Relaxed crystal structures

LuGaI (P-3m1), relaxed in r2SCAN+rVV10:
{"group": "P-3m1", "cell": {"a": 4.091, "c": 11.277}, "sites": [["Lu", "2c", 0, 0, 0.1729], ["Ga", "2d", "1/3", "2/3", 0.0314], ["I", "2d", "1/3", "2/3", 0.6534]]}

LaRuBr (P-3m1), relaxed in r2SCAN+rVV10:
{"group": "P-3m1", "cell": {"a": 4.211, "c": 11.13}, "sites": [["La", "2c", 0, 0, 0.1898], ["Ru", "2d", "1/3", "2/3", 0.0132], ["Br", "2d", "1/3", "2/3", 0.6371]]}

CaSiBr (P-3m1), relaxed in PBE:
{"group": "P-3m1", "cell": {"a": 4.02, "c": 12.234}, "sites": [["Ca", "2c", 0, 0, 0.1961], ["Si", "2d", "1/3", "2/3", 0.0326], ["Br", "2d", "1/3", "2/3", 0.667]]}

LaIrI (P-3m1), relaxed in PBE:
{"group": "P-3m1", "cell": {"a": 4.405, "c": 12.495}, "sites": [["La", "2c", 0, 0, 0.1533], ["Ir", "2d", "1/3", "2/3", 0.0021], ["I", "2d", "1/3", "2/3", 0.672]]}

YBeBr (P-3m1), relaxed in PBE:
{"group": "P-3m1", "cell": {"a": 3.886, "c": 11.718}, "sites": [["Y", "2c", 0, 0, 0.1615], ["Be", "2d", "1/3", "2/3", 0.0034], ["Br", "2d", "1/3", "2/3", 0.6772]]}

YBeBr (P-3m1), relaxed in r2SCAN+rVV10:
{"group": "P-3m1", "cell": {"a": 3.859, "c": 10.755}, "sites": [["Y", "2c", 0, 0, 0.1785], ["Be", "2d", "1/3", "2/3", 0.0043], ["Br", "2d", "1/3", "2/3", 0.647]]}

YBeCl (P-3m1), relaxed in r2SCAN+rVV10:
{"group": "P-3m1", "cell": {"a": 3.801, "c": 10.222}, "sites": [["Y", "2c", 0, 0, 0.1899], ["Be", "2d", "1/3", "2/3", 0.0051], ["Cl", "2d", "1/3", "2/3", 0.6443]]}

BeScBr (P-3m1), relaxed in r2SCAN+rVV10:
{"group": "P-3m1", "cell": {"a": 3.659, "c": 10.311}, "sites": [["Sc", "2c", 0, 0, 0.1726], ["Be", "2d", "1/3", "2/3", 0.0047], ["Br", "2d", "1/3", "2/3", 0.6562]]}

LaBeI (P-3m1), relaxed in PBE:
{"group": "P-3m1", "cell": {"a": 4.227, "c": 12.542}, "sites": [["La", "2c", 0, 0, 0.1509], ["Be", "2d", "1/3", "2/3", 0.001], ["I", "2d", "1/3", "2/3", 0.6711]]}

YBeI (P-3m1), relaxed in PBE:
{"group": "P-3m1", "cell": {"a": 4, "c": 12.346}, "sites": [["Y", "2c", 0, 0, 0.1484], ["Be", "2d", "1/3", "2/3", 0.0029], ["I", "2d", "1/3", "2/3", 0.68]]}

YBeI (P-3m1), relaxed in r2SCAN+rVV10:
{"group": "P-3m1", "cell": {"a": 3.994, "c": 11.366}, "sites": [["Y", "2c", 0, 0, 0.1612], ["Be", "2d", "1/3", "2/3", 0.0031], ["I", "2d", "1/3", "2/3", 0.6536]]}

BeScI (P-3m1), relaxed in r2SCAN+rVV10:
{"group": "P-3m1", "cell": {"a": 3.822, "c": 10.877}, "sites": [["Sc", "2c", 0, 0, 0.1559], ["Be", "2d", "1/3", "2/3", 0.0033], ["I", "2d", "1/3", "2/3", 0.6626]]}
